Relaxed structures from a DFT study of the reaction Sr-O + H2O → Sr-OH + H-O of one molecule with one Sr-O bond in amorphous SrTiO3

They can include metastable forms, forms that only their symmetry keeps from distorting, and reference structures, such as a clean host or a free molecule. Many lattices were held, and may come from another functional. Learned potentials proposed many of the starting structures, and made any amorphous part.

A cell of the film (63 O, 21 Sr and 21 Ti atoms), relaxed in r2SCAN+rVV10:
105
Lattice="11.5329 0.0916 -0.0986 0.0963 11.2279 0.1256 -0.1031 0.1355 11.4863" pbc="T T T"
Ti 9.337 8.478 0.132
O 10.225 3.492 0.218
Ti 3.606 8.891 0.34
Sr 5.573 0.085 0.405
Ti 4.274 3.268 0.387
Sr 7.647 3.328 0.414
O 7.99 9.847 0.361
O 5.462 4.652 0.817
O 3.759 7.001 0.786
O 9.811 6.85 0.963
O 0.206 11.081 0.994
O 8.611 1.106 1.149
Ti 10.251 5.038 1.248
O 1.621 9.09 1.483
O 4.302 1.911 1.583
O 1.081 2.574 1.637
O 4.144 9.868 1.786
Sr 2.333 0.44 1.949
Sr 1.538 6.692 1.896
O 6.215 7.1 2.018
Ti 8.422 10.74 2.056
O 3.154 4.482 2.183
O 8.807 4.681 2.216
Ti 4.863 5.971 2.197
O 9.747 9.308 2.151
Ti 0.15 9.555 2.516
O 11.535 4.853 2.615
Sr 10.463 1.816 2.684
O 6.757 10.885 2.74
Ti 1.808 3.698 3.034
Sr 8.416 7.092 3.102
O 5.668 4.845 3.623
O 0.32 8.099 3.594
O 8.951 0.118 3.718
O 7.2 2.268 3.677
O 4.007 6.792 3.724
O 0.514 10.887 3.685
Sr 4.804 2.629 3.849
Sr 5.18 9.213 3.765
O 2.379 2.31 4.067
Ti 7.258 0.679 4.359
O 1.606 4.907 4.532
O 10.428 3.254 4.602
Ti 11.186 4.816 4.663
O 7.624 8.997 4.744
O 5.376 0.407 4.864
O 9.844 6.047 4.862
Ti 5.312 6.03 5.004
Sr 8.103 4.105 5.063
Sr 10.147 9.524 5.129
O 7.081 6.472 5.158
Sr 1.918 7.339 5.413
Sr 1.92 0.251 5.487
O 3.19 9.408 5.489
O 5.025 7.64 6.052
O 7.469 1.247 6.218
Ti 7.115 8.13 6.228
Sr 2.458 3.829 6.54
O 4.958 5.019 6.471
O 11.399 7.834 6.527
O 11.472 4.992 6.565
O 11.453 10.873 6.71
Ti 5.415 0.777 6.787
O 4.615 2.366 6.817
Ti 10.313 6.44 6.815
O 6.135 9.728 6.922
O 8.761 8.02 7.043
Ti 4.268 9.325 6.963
O 8.515 5.207 7.327
O 1.414 1.76 7.355
O 2.692 6.051 7.456
O 3.926 11.087 7.524
O 9.93 1.958 7.587
Ti 11.459 0.972 7.761
Ti 4.437 6.47 7.781
Ti 8.193 1.191 8.058
O 6.522 7.165 8.213
O 3.862 8.227 8.322
O 6.293 0.806 8.45
Sr 10.645 9.051 8.546
Sr 6.049 3.642 8.622
Ti 8.176 6.446 8.708
O 10.24 6.512 8.681
O 8.957 10.904 8.824
Sr 10.012 3.997 8.962
Sr 2.832 1.34 9.32
O 4.559 5.567 9.336
Sr 6.84 9.648 9.27
O 8.151 2.396 9.453
O 0.464 11.06 9.524
Sr 2.189 6.293 9.917
O 0.288 2.504 9.979
O 7.693 5.237 9.967
O 8.381 7.947 10.125
O 1.896 8.577 10.612
Sr 9.908 0.922 10.69
O 5.177 2.526 10.661
O 2.593 3.561 10.876
Sr 5.948 6.853 10.928
O 4.997 9.238 10.865
O 10.696 9.32 10.944
Ti 1.029 10.153 11.14
O 2.695 11.006 11.243
Ti 0.75 3.479 11.415
O 0.508 5.294 11.492

A cell of the film (63 O, 21 Sr and 21 Ti atoms), relaxed in r2SCAN+rVV10:
105
Lattice="11.2745 0.0599 0.3633 0.0563 11.0389 -0.1256 0.3775 -0.1313 12.0262" pbc="T T T"
Ti 0.38 0.633 0.076
Sr 3.312 2.147 0.298
O 2.101 11 0.425
O 0.627 2.518 0.599
O 2.423 8.28 0.553
Sr 8.663 10.242 0.579
O 4.971 9.816 0.682
O 7.101 1.14 0.827
O 5.535 3.709 0.814
O 5.757 6.488 1.135
Sr 3.255 5.987 1.321
Ti 6.059 8.387 1.346
O 0.638 5.272 1.408
Ti 3.229 9.592 1.414
O 8.066 4.915 1.523
Sr 9.075 2.471 1.729
Ti 9.801 5.608 1.685
Sr 0.223 8.778 1.755
O 10.545 0.253 1.977
Ti 0.91 3.569 2.281
O 2.699 3.564 2.291
Ti 6.333 5.062 2.275
O 7.2 9.187 2.482
O 4.229 1.438 2.592
O 4.183 8.346 2.669
O 9.934 7.044 2.755
O 2.142 9.878 2.895
O 10.093 4.332 3.095
Sr 6.379 0.452 3.176
O 6.426 3.228 3.217
O 4.624 5.085 3.176
O 0.367 2.007 3.259
Ti 4.543 3.089 3.275
O 6.979 6.108 3.687
O 1.113 7.372 3.726
Ti 10.361 0.382 3.932
O 8.727 1.107 3.946
Ti 11.114 6.03 4.117
Ti 2.756 8.32 4.055
O 10.295 9.663 4.107
O 0.863 4.455 4.189
Sr 8.306 8.178 4.549
Sr 2.663 0.675 4.682
Ti 5.355 6.467 4.743
O 3.519 6.879 4.876
O 4.203 2.717 5.019
Sr 7.978 4.178 4.996
O 5.286 0.236 5.302
Ti 11.382 2.718 5.445
O 10.04 6.405 5.445
O 2.592 9.393 5.463
O 11.066 0.799 5.682
O 6.089 7.833 5.686
Sr 2.881 4.704 5.821
O 5.364 5.22 5.942
O 1.526 2.721 6.12
O 9.907 3.277 6.238
Ti 5.262 1.646 6.395
O 6.929 2.504 6.364
Sr 11.446 8.782 6.432
Sr 8.773 0.904 6.925
O 9.016 9.31 6.894
Sr 4.753 9.562 6.962
O 1.059 6.45 7.095
O 3.581 0.939 7.333
O 7.708 4.913 7.399
Sr 10.147 5.211 7.721
Sr 5.873 6.549 7.918
O 6.051 0.581 7.954
O 5.055 2.984 8.035
Ti 6.916 3.495 8.089
Sr 1.454 1.837 8.292
O 3.578 7.828 8.307
O 3.219 4.973 8.416
Ti 2.293 6.595 8.404
Ti 8.442 8.724 8.501
O 6.67 8.73 8.618
O 0.372 9.308 8.553
O 8.256 2.509 8.842
O 10.385 0.978 8.865
Ti 4.562 1.096 8.983
O 8.962 7.038 8.963
Ti 4.26 4.023 9.636
O 6.083 4.642 9.609
O 4.274 10.55 9.579
O 10.93 3.559 9.683
O 3.287 2.39 9.817
Ti 10.863 10.636 9.896
O 1.526 6.746 10.016
O 9.038 9.813 9.953
Ti 9.668 2.364 10.086
O 1.181 0.398 10.262
Sr 2.466 9.195 10.272
Sr 10.628 7.65 10.561
Sr 6.438 10.203 10.557
O 5.729 1.65 10.659
Sr 1.159 4.494 10.997
O 3.626 4.558 11.236
Sr 7.716 5.71 11.249
O 8.441 3.21 11.343
O 10.129 1.123 11.495
O 11.291 9.664 11.743
Ti 6.864 2.403 11.859
O 10.293 5.776 11.932
O 7.525 8.253 11.919

A cell of the film with the gas or its products, at a minimum along the reaction's path (2 H, 64 O, 21 Sr and 21 Ti atoms), relaxed in r2SCAN+rVV10:
108
Lattice="11.9933 0.1967 -0.0699 0.2008 11.3358 -0.0047 -0.0698 -0.004 11.3715" pbc="T T T"
O 2.908 3.914 0.014
O 8.23 6.033 0.003
O 12.018 1.988 0.108
O 5.086 10.657 0.082
O 6.127 3.966 0.196
O 10.296 8.732 0.518
Ti 9.359 10.21 0.585
O 1.106 10.57 0.86
Ti 6.419 10.04 1.216
O 8.4 3.323 1.299
O 6.11 8.304 1.318
Ti 11.956 0.819 1.42
O 10.482 11.434 1.635
O 6.377 1.443 1.676
O 3.303 1.074 1.857
O 2.21 7.534 1.932
Sr 3.214 9.88 1.877
Ti 6.519 3.467 2.039
Sr 10.75 3.942 1.978
O 0.684 5.202 2.045
O 8.194 10.105 2.084
Sr 8.295 7.186 2.178
Sr 2.314 3.308 2.396
Sr 4.737 6.644 2.377
O 4.755 3.219 2.625
Sr 11.799 9.175 2.635
Ti 4.833 1.249 2.74
O 5.475 10.685 2.838
O 6.761 5.178 2.944
O 0.215 1.772 2.976
Ti 1.628 6.32 3.141
Sr 8.475 0.942 3.218
O 9.466 5.449 3.442
O 3.062 5.344 3.644
O 9.842 8.29 3.578
O 1.412 10.609 3.722
O 7.096 2.883 3.81
O 4.309 8.578 3.797
Ti 8.2 4.4 4.173
O 9.568 2.914 4.276
O 0.782 7.34 4.386
O 7.132 8.145 4.44
Ti 5.784 9.487 4.417
Ti 0.983 0.899 4.482
O 2.306 2.136 4.571
Ti 8.771 9.262 4.64
O 4.839 1.33 4.72
O 7.512 10.679 4.657
Sr 5.036 4.25 4.943
O 10.294 10.593 5.017
Sr 10.734 6.678 5.332
O 11.643 4.344 5.399
Sr 2.49 8.96 5.372
Ti 10.638 2.969 5.715
O 11.801 1.521 5.803
Ti 3.51 1.44 5.937
O 7.828 4.929 5.858
O 5.208 9.863 6.052
O 2.13 0.144 6.209
O 4.582 6.18 6.343
O 9.268 8.567 6.258
Sr 6.688 0.556 6.588
O 3.498 3.246 6.65
Ti 10.498 10.117 6.741
Sr 7.036 7.278 6.854
O 11.931 8.976 7.147
Sr 1.302 4.202 7.232
O 6.362 3.08 7.274
O 9.642 3.212 7.294
O 4.425 1.127 7.518
O 2.65 8.06 7.543
O 11.687 6.264 7.584
O 9.004 10.877 7.576
Ti 0.921 0.567 7.738
Ti 7.986 3.974 7.797
Ti 3.903 6.618 7.902
O 11.473 11.434 7.998
Ti 4.713 3.017 8.081
Ti 0.894 7.298 8.175
Sr 4.262 10.007 8.412
O 0.883 2.194 8.496
O 8.01 5.564 8.513
O 5.211 7.705 8.497
O 2.191 5.916 8.681
O 4.6 4.801 8.817
O 6.639 10.908 8.794
O 8.327 8.414 8.951
O 2.038 11.053 9.034
Ti 8.248 10.185 9.151
Sr 10.39 2.088 9.464
O 7.979 3.046 9.514
Sr 10.007 6.696 9.661
O 4.486 2.476 9.814
O 0.312 7.571 9.864
Sr 12.072 10.088 10.019
O 9.652 11.103 10.283
Sr 6.509 7.438 10.411
Sr 6.391 1.294 10.607
Sr 2.366 1.518 10.656
Ti 4.433 4.427 10.706
O 10.092 4.307 10.773
O 3.495 8.781 10.774
H 3.876 7.878 10.912
Ti 8.322 4.255 11.046
H 4.219 9.497 11.023
O 7.571 9.978 11.069
Sr 1.762 6.164 11.231
O 4.33 6.185 11.232

A cell of the film after the reaction (2 H, 64 O, 21 Sr and 21 Ti atoms), relaxed in r2SCAN+rVV10:
108
Lattice="11.9933 0.1967 -0.0699 0.2008 11.3358 -0.0047 -0.0698 -0.004 11.3715" pbc="T T T"
O 2.902 3.907 0.001
O 8.174 6.031 -0.014
O 12.014 1.975 0.108
O 5.093 10.781 0.098
O 6.133 3.901 0.186
O 10.271 8.712 0.535
Ti 9.397 10.223 0.586
O 1.087 10.549 0.859
O 8.401 3.311 1.298
O 6.14 8.37 1.344
Ti 6.507 10.086 1.316
Ti 11.959 0.807 1.423
O 6.384 1.388 1.686
O 10.48 11.429 1.66
Sr 3.228 9.839 1.791
O 3.288 1.057 1.873
O 2.199 7.535 1.945
Ti 6.53 3.441 2.034
Sr 10.756 3.936 1.967
O 0.69 5.196 2.053
O 8.22 10.078 2.133
Sr 8.319 7.18 2.167
Sr 2.316 3.304 2.381
Sr 4.754 6.645 2.369
O 4.759 3.192 2.614
Sr 11.818 9.147 2.629
Ti 4.818 1.24 2.748
O 6.764 5.158 2.921
O 5.471 10.67 2.852
O 0.216 1.774 2.967
Ti 1.637 6.307 3.148
Sr 8.492 0.932 3.265
O 9.466 5.446 3.433
O 3.083 5.335 3.627
O 9.851 8.284 3.593
O 1.395 10.604 3.706
O 7.1 2.869 3.805
O 4.31 8.563 3.783
Ti 8.2 4.393 4.161
O 9.572 2.916 4.27
O 0.789 7.32 4.4
O 7.13 8.12 4.439
Ti 5.777 9.457 4.431
Ti 0.989 0.893 4.467
O 2.313 2.133 4.557
Ti 8.765 9.247 4.65
O 4.841 1.312 4.723
O 7.492 10.656 4.67
Sr 5.036 4.236 4.933
O 10.259 10.599 5.038
Sr 10.729 6.67 5.332
O 11.648 4.342 5.386
Sr 2.501 8.958 5.352
Ti 10.644 2.968 5.707
O 11.801 1.517 5.784
O 7.816 4.915 5.842
Ti 3.505 1.432 5.933
O 5.191 9.82 6.062
O 2.12 0.142 6.191
O 4.568 6.157 6.331
O 9.25 8.558 6.273
Sr 6.661 0.523 6.606
O 3.498 3.238 6.642
Ti 10.477 10.116 6.761
Sr 7.022 7.263 6.86
Sr 1.308 4.206 7.213
O 11.899 8.974 7.178
O 6.362 3.059 7.277
O 9.646 3.206 7.284
O 4.41 1.114 7.514
O 2.627 8.039 7.519
O 11.679 6.251 7.574
O 8.982 10.871 7.6
Ti 0.9 0.586 7.71
Ti 7.99 3.962 7.785
Ti 3.886 6.601 7.887
O 11.457 11.446 7.983
Ti 4.709 3.005 8.076
Ti 0.878 7.281 8.176
Sr 4.206 9.965 8.434
O 0.858 2.21 8.475
O 8.022 5.556 8.486
O 5.196 7.678 8.482
O 2.183 5.907 8.682
O 4.591 4.786 8.815
O 6.615 10.884 8.816
O 8.288 8.419 9.001
O 2.025 11.083 9.005
Ti 8.233 10.187 9.174
Sr 10.396 2.094 9.466
O 7.991 3.045 9.508
Sr 9.983 6.698 9.662
O 4.478 2.458 9.803
O 0.292 7.547 9.864
Sr 0.128 9.879 10.059
O 9.708 11.066 10.284
Sr 6.434 7.472 10.436
Sr 6.401 1.316 10.607
Sr 2.353 1.53 10.635
Ti 4.436 4.404 10.705
O 3.503 8.891 10.74
O 10.078 4.323 10.785
H 3.831 7.978 10.832
Ti 8.306 4.254 11.045
H 4.528 9.963 11.083
O 7.577 10.097 11.116
Sr 1.804 6.202 11.224
O 4.37 6.141 11.265

A cell of the film with the gas or its products, at a minimum along the reaction's path (2 H, 64 O, 21 Sr and 21 Ti atoms), relaxed in r2SCAN+rVV10:
108
Lattice="11.9933 0.1967 -0.0699 0.2008 11.3358 -0.0047 -0.0698 -0.004 11.3715" pbc="T T T"
O 8.238 6.039 -0.041
O 5.15 10.752 -0.01
O 0.062 1.785 0.121
O 6.106 3.996 0.171
O 10.343 8.752 0.47
Ti 9.37 10.205 0.537
O 1.111 10.549 0.848
Ti 6.405 10.057 1.091
O 6.052 8.319 1.229
O 8.392 3.321 1.266
Ti 11.967 0.822 1.369
O 6.378 1.471 1.639
O 10.485 11.46 1.569
Sr 3.286 9.824 1.663
O 3.292 1.059 1.794
O 2.226 7.504 1.866
Ti 6.49 3.467 2.012
Sr 10.745 3.935 1.982
O 0.679 5.189 2.026
O 8.196 10.115 2.01
Sr 8.273 7.2 2.13
Sr 4.732 6.639 2.296
Sr 2.307 3.291 2.367
O 4.741 3.209 2.6
Sr 11.836 9.201 2.634
Ti 4.822 1.22 2.682
O 5.48 10.682 2.756
O 0.223 1.739 2.943
O 6.744 5.19 2.913
Sr 8.465 0.962 3.134
Ti 1.643 6.316 3.099
O 9.448 5.459 3.397
O 9.852 8.292 3.503
O 3.076 5.336 3.592
O 4.327 8.582 3.731
O 1.464 10.58 3.734
O 7.082 2.896 3.784
Ti 8.181 4.414 4.133
O 9.555 2.917 4.228
Ti 5.794 9.496 4.349
O 0.823 7.334 4.36
O 7.144 8.16 4.366
Ti 0.994 0.866 4.458
O 2.309 2.124 4.542
Ti 8.787 9.278 4.559
O 7.529 10.695 4.586
O 4.841 1.288 4.662
Sr 5.018 4.304 4.902
O 10.326 10.587 4.934
O 11.652 4.331 5.31
Sr 10.741 6.681 5.265
Sr 2.58 8.926 5.399
Ti 10.644 2.961 5.653
O 11.801 1.509 5.77
O 7.801 4.957 5.813
Ti 3.526 1.436 5.885
O 5.249 9.833 6.014
O 2.156 0.141 6.192
O 9.274 8.581 6.18
O 4.442 6.267 6.275
Sr 6.728 0.588 6.512
O 3.52 3.249 6.592
Ti 10.528 10.108 6.658
Sr 7.042 7.343 6.802
O 11.936 8.917 7.022
O 6.379 3.097 7.233
O 9.653 3.238 7.235
Sr 1.302 4.17 7.156
O 4.457 1.137 7.471
O 11.641 6.216 7.526
O 9.051 10.888 7.498
Ti 0.971 0.532 7.727
Ti 7.997 4.007 7.742
O 2.64 8.151 7.707
Ti 3.885 6.628 7.89
Ti 4.728 3.021 8.027
O 11.528 11.373 7.96
Ti 0.831 7.269 8.11
O 7.995 5.6 8.447
O 0.912 2.171 8.458
O 5.211 7.72 8.465
Sr 4.401 10.099 8.479
O 2.154 5.9 8.594
O 4.589 4.817 8.748
O 6.715 10.996 8.746
O 8.333 8.436 8.856
O 2.086 11.032 9.036
Ti 8.296 10.209 9.086
Sr 10.422 2.101 9.407
O 8.005 3.09 9.472
Sr 9.974 6.692 9.597
H 2.81 8.365 9.577
O 4.507 2.499 9.765
O 0.244 7.545 9.784
Sr 12.071 10.07 10.015
O 9.667 11.12 10.229
Sr 6.522 7.446 10.36
O 3.083 8.449 10.524
Sr 6.436 1.351 10.571
Sr 2.411 1.511 10.634
Ti 4.427 4.435 10.65
H 3.674 7.648 10.706
O 10.116 4.311 10.757
Ti 8.346 4.259 11.024
O 7.608 9.914 10.988
O 4.304 6.203 11.14
Sr 1.673 6.111 11.191
O 2.845 3.911 11.35

A cell of the film after the reaction (2 H, 64 O, 21 Sr and 21 Ti atoms), relaxed in r2SCAN+rVV10:
108
Lattice="11.9933 0.1967 -0.0699 0.2008 11.3358 -0.0047 -0.0698 -0.004 11.3715" pbc="T T T"
O 8.213 6.007 -0.022
O 0.032 1.805 0.139
O 6.113 3.957 0.18
O 10.373 8.701 0.541
Ti 9.428 10.17 0.551
O 1.103 10.564 0.901
Ti 6.453 10.037 1.108
O 6.093 8.304 1.249
O 8.385 3.295 1.295
Ti 11.945 0.834 1.384
Sr 3.309 9.809 1.561
O 10.481 11.453 1.607
O 6.374 1.46 1.654
O 3.301 1.059 1.755
O 2.234 7.53 1.909
Ti 6.481 3.46 2.034
Sr 10.755 3.946 1.969
O 0.691 5.205 2.04
O 8.222 10.098 2.028
Sr 8.299 7.198 2.127
Sr 4.742 6.658 2.317
Sr 2.31 3.302 2.366
O 4.735 3.196 2.616
Ti 4.814 1.2 2.674
Sr 11.865 9.198 2.673
O 5.484 10.667 2.737
O 6.738 5.184 2.92
O 0.23 1.744 2.956
Sr 8.453 0.965 3.127
Ti 1.656 6.315 3.121
O 9.447 5.449 3.394
O 9.867 8.285 3.52
O 3.092 5.33 3.605
O 7.069 2.895 3.806
O 4.327 8.591 3.752
O 1.464 10.579 3.789
Ti 8.179 4.409 4.138
O 9.542 2.903 4.234
O 0.844 7.308 4.406
O 7.146 8.162 4.365
Ti 5.796 9.503 4.362
Ti 0.998 0.873 4.471
O 2.326 2.13 4.548
Ti 8.782 9.279 4.549
O 7.532 10.701 4.588
O 4.844 1.252 4.658
Sr 5.025 4.298 4.909
O 10.334 10.58 4.952
O 11.627 4.325 5.29
Sr 10.716 6.671 5.254
Sr 2.606 8.949 5.429
Ti 10.627 2.954 5.658
O 11.808 1.519 5.792
O 7.805 4.964 5.813
Ti 3.54 1.419 5.88
O 5.273 9.821 6.036
O 2.162 0.154 6.196
O 9.253 8.582 6.178
O 4.427 6.281 6.297
Sr 6.753 0.57 6.533
O 3.524 3.233 6.604
Ti 10.532 10.07 6.659
Sr 7.045 7.374 6.813
O 11.922 8.8 6.947
Sr 1.292 4.135 7.095
O 6.373 3.1 7.225
O 9.632 3.219 7.237
O 4.487 1.13 7.473
O 11.528 6.113 7.549
O 9.096 10.89 7.516
Ti 0.974 0.562 7.719
Ti 7.984 4.002 7.75
O 2.625 8.27 7.813
Ti 3.934 6.55 7.937
Ti 4.731 2.981 8.028
O 11.609 11.258 7.955
Ti 0.69 7.181 8.073
O 0.831 2.203 8.457
O 7.952 5.595 8.452
O 2.127 5.929 8.455
O 5.188 7.723 8.489
Sr 4.45 10.152 8.679
O 4.584 4.823 8.752
H 2.653 8.442 8.817
O 6.78 11.026 8.785
O 8.327 8.43 8.852
O 2.154 11.153 9.025
Ti 8.348 10.199 9.114
Sr 10.407 2.064 9.41
O 7.986 3.075 9.475
Sr 9.925 6.645 9.638
O 0.148 7.471 9.745
O 4.489 2.496 9.77
Sr 0.328 9.802 10.098
O 9.757 11.053 10.242
Sr 6.519 7.439 10.376
O 2.855 8.647 10.435
Sr 6.425 1.36 10.598
Sr 2.337 1.624 10.622
H 3.576 8.011 10.605
Ti 4.438 4.45 10.673
O 10.082 4.275 10.771
Ti 8.317 4.225 11.048
O 7.668 9.879 11.006
O 4.354 6.196 11.153
Sr 1.765 6.262 11.176
O 2.834 3.97 11.348
O 5.148 10.699 11.325

A cell of the film with the gas or its products, at a minimum along the reaction's path (2 H, 64 O, 21 Sr and 21 Ti atoms), relaxed in r2SCAN+rVV10:
108
Lattice="11.5329 0.0916 -0.0986 0.0963 11.2279 0.1256 -0.1031 0.1355 11.4863" pbc="T T T"
Ti 9.353 8.457 0.111
O 10.207 3.545 0.283
O 8.056 9.877 0.287
Sr 5.648 0.079 0.397
Sr 7.619 3.325 0.386
Ti 3.635 8.894 0.365
Ti 4.307 3.182 0.561
O 5.472 4.658 0.879
O 9.78 6.789 0.931
O 0.224 11.023 0.899
O 3.849 7.074 0.97
O 8.622 1.12 1.146
Ti 10.161 5.025 1.385
Sr 1.476 6.677 1.435
O 1.678 9.102 1.464
O 4.501 1.845 1.718
Sr 2.333 0.535 1.803
O 0.918 2.6 1.788
O 4.161 9.943 1.758
Ti 8.476 10.726 2.017
O 3.162 4.437 2.142
O 6.278 7.081 2.076
O 9.774 9.27 2.067
Ti 4.896 5.974 2.242
O 8.757 4.665 2.368
Ti 0.193 9.556 2.463
O 0.029 4.909 2.703
O 6.822 10.808 2.699
Sr 10.401 1.819 2.772
Ti 1.815 3.702 3.055
Sr 8.454 7.169 3.129
O 0.301 8.092 3.519
O 0.546 10.897 3.62
O 7.297 2.193 3.736
O 5.73 4.809 3.708
Sr 5.194 9.186 3.701
O 4.083 6.757 3.808
O 9.114 11.261 3.807
Sr 4.877 2.592 3.972
O 2.438 2.311 4.053
Ti 7.319 0.575 4.36
O 10.482 3.323 4.615
O 1.625 4.871 4.568
Ti 11.249 4.876 4.7
O 5.449 0.316 4.826
O 7.657 9.081 4.765
O 9.924 6.145 4.887
Sr 8.131 4.158 5.007
Ti 5.396 6.024 5.046
Sr 10.224 9.466 5.095
O 7.155 6.539 5.156
Sr 1.966 7.354 5.194
Sr 1.908 0.255 5.42
O 3.216 9.422 5.412
O 5.11 7.701 6.054
O 7.525 1.102 6.225
Ti 7.145 8.193 6.226
Sr 2.546 3.796 6.549
O 4.767 2.38 6.615
O 11.502 5.034 6.62
O 5.121 5.073 6.566
O 11.532 7.828 6.639
Ti 5.486 0.757 6.738
O 11.4 10.889 6.66
Ti 10.331 6.481 6.829
Ti 4.283 9.377 6.889
O 8.815 8.039 7.022
O 6.166 9.773 6.951
O 2.816 6.168 7.191
O 1.394 1.724 7.305
O 8.594 5.276 7.324
O 3.936 11.141 7.429
O 9.914 1.962 7.588
Ti 11.447 0.967 7.732
Ti 4.473 6.597 7.752
Ti 8.183 1.209 8.069
O 6.541 7.209 8.233
O 3.851 8.33 8.276
O 6.264 0.866 8.455
Sr 10.519 9.144 8.496
Sr 5.989 3.623 8.621
Ti 8.178 6.47 8.723
O 10.322 6.544 8.727
O 8.911 10.926 8.867
O 2.787 3.98 8.98
Sr 10.015 4.003 8.965
H 3.556 4.73 9.157
Sr 1.426 6.509 9.173
Sr 2.831 1.254 9.253
O 4.513 5.643 9.319
Sr 6.81 9.657 9.29
O 8.144 2.429 9.457
O 0.466 10.992 9.466
H 2.606 3.655 9.912
O 7.669 5.246 9.945
O 0.194 2.427 10.012
O 8.383 7.952 10.099
Sr 9.894 0.891 10.683
O 1.872 8.412 10.661
O 5.23 2.575 10.75
O 5.034 9.21 10.89
O 10.741 9.199 10.896
Sr 5.898 6.832 10.954
Ti 1.045 10.068 11.08
O 2.712 10.891 11.147
O 0.701 5.152 11.172
O 2.537 2.934 11.267
Ti 0.663 3.379 11.452

A cell of the film with the gas or its products, at a minimum along the reaction's path (2 H, 64 O, 21 Sr and 21 Ti atoms), relaxed in r2SCAN+rVV10:
108
Lattice="11.5329 0.0916 -0.0986 0.0963 11.2279 0.1256 -0.1031 0.1355 11.4863" pbc="T T T"
O 0.57 5.221 0.122
Ti 9.365 8.442 0.098
O 10.255 3.479 0.244
Sr 7.664 3.318 0.328
Ti 3.611 8.877 0.35
O 7.997 9.778 0.31
Sr 5.55 0.111 0.406
Ti 4.32 3.292 0.527
O 9.631 6.779 0.919
O 3.785 7.004 0.887
O 0.191 11.038 0.949
O 5.534 4.661 0.974
O 8.61 1.078 1.064
Ti 10.248 5.032 1.273
O 1.608 9.04 1.467
O 4.268 1.865 1.627
O 1.072 2.572 1.689
O 4.128 9.887 1.779
Sr 2.305 0.428 1.927
Ti 8.458 10.703 1.967
Sr 1.629 6.676 2.103
O 9.769 9.23 2.08
O 6.192 7.12 2.175
O 3.212 4.448 2.287
O 8.832 4.619 2.267
Ti 4.866 5.939 2.311
Ti 0.147 9.524 2.491
O 11.535 4.863 2.648
Sr 10.387 1.856 2.669
O 6.805 10.823 2.654
Ti 1.825 3.668 3.082
Sr 8.425 7.085 3.118
O 0.348 8.117 3.647
O 0.484 10.898 3.614
O 7.284 2.187 3.672
Sr 5.204 9.164 3.694
O 9.112 11.267 3.74
Sr 4.883 2.553 3.845
O 5.676 4.821 3.773
O 3.968 6.735 3.821
O 2.4 2.286 4.111
Ti 7.331 0.566 4.305
O 10.43 3.24 4.621
O 1.602 4.9 4.553
Ti 11.179 4.804 4.674
O 7.634 9.064 4.727
O 5.461 0.27 4.764
O 9.844 6.05 4.864
Sr 8.074 4.093 5.037
Ti 5.334 6.056 5.11
Sr 10.147 9.434 5.082
O 7.1 6.52 5.188
Sr 1.822 0.161 5.389
O 3.176 9.389 5.405
Sr 1.958 7.266 5.575
O 5.076 7.742 6.023
O 7.555 1.054 6.171
Ti 7.13 8.209 6.21
O 4.924 2.426 6.386
Sr 2.508 3.569 6.41
Ti 5.519 0.781 6.65
O 11.445 4.981 6.579
O 11.408 7.804 6.554
O 5.03 5.193 6.68
O 11.365 10.759 6.652
Ti 10.293 6.427 6.805
Ti 4.265 9.414 6.855
O 6.154 9.781 6.949
O 8.772 8.039 7.013
O 1.297 1.628 7.226
O 8.511 5.239 7.312
O 3.928 11.199 7.345
O 9.911 1.959 7.538
O 2.704 5.962 7.634
Ti 11.367 0.869 7.673
Ti 4.678 6.681 7.946
H 2.96 5.088 8.041
Ti 8.181 1.215 8.06
O 6.515 7.272 8.22
O 3.757 8.316 8.19
O 6.264 0.901 8.398
Sr 10.592 9.024 8.538
O 3.319 3.511 8.613
Sr 5.825 3.593 8.614
Ti 8.196 6.439 8.715
O 10.208 6.494 8.691
Sr 10.079 3.99 8.885
O 8.968 10.956 8.869
Sr 2.706 1.207 9.194
Sr 6.845 9.702 9.291
O 8.174 2.441 9.429
O 4.636 5.869 9.511
O 0.451 11.053 9.487
H 3.094 3.707 9.551
O 0.385 2.584 10.029
O 7.678 5.271 9.963
Sr 2.236 6.31 10.112
O 8.406 7.975 10.054
O 1.979 8.596 10.59
Sr 9.982 1.025 10.657
O 5.281 2.602 10.822
O 5.01 9.213 10.87
O 10.771 9.202 10.925
O 2.626 3.768 11.11
Sr 6.104 6.918 11.133
Ti 1.028 10.126 11.122
O 2.678 11 11.249
Ti 0.749 3.54 11.494
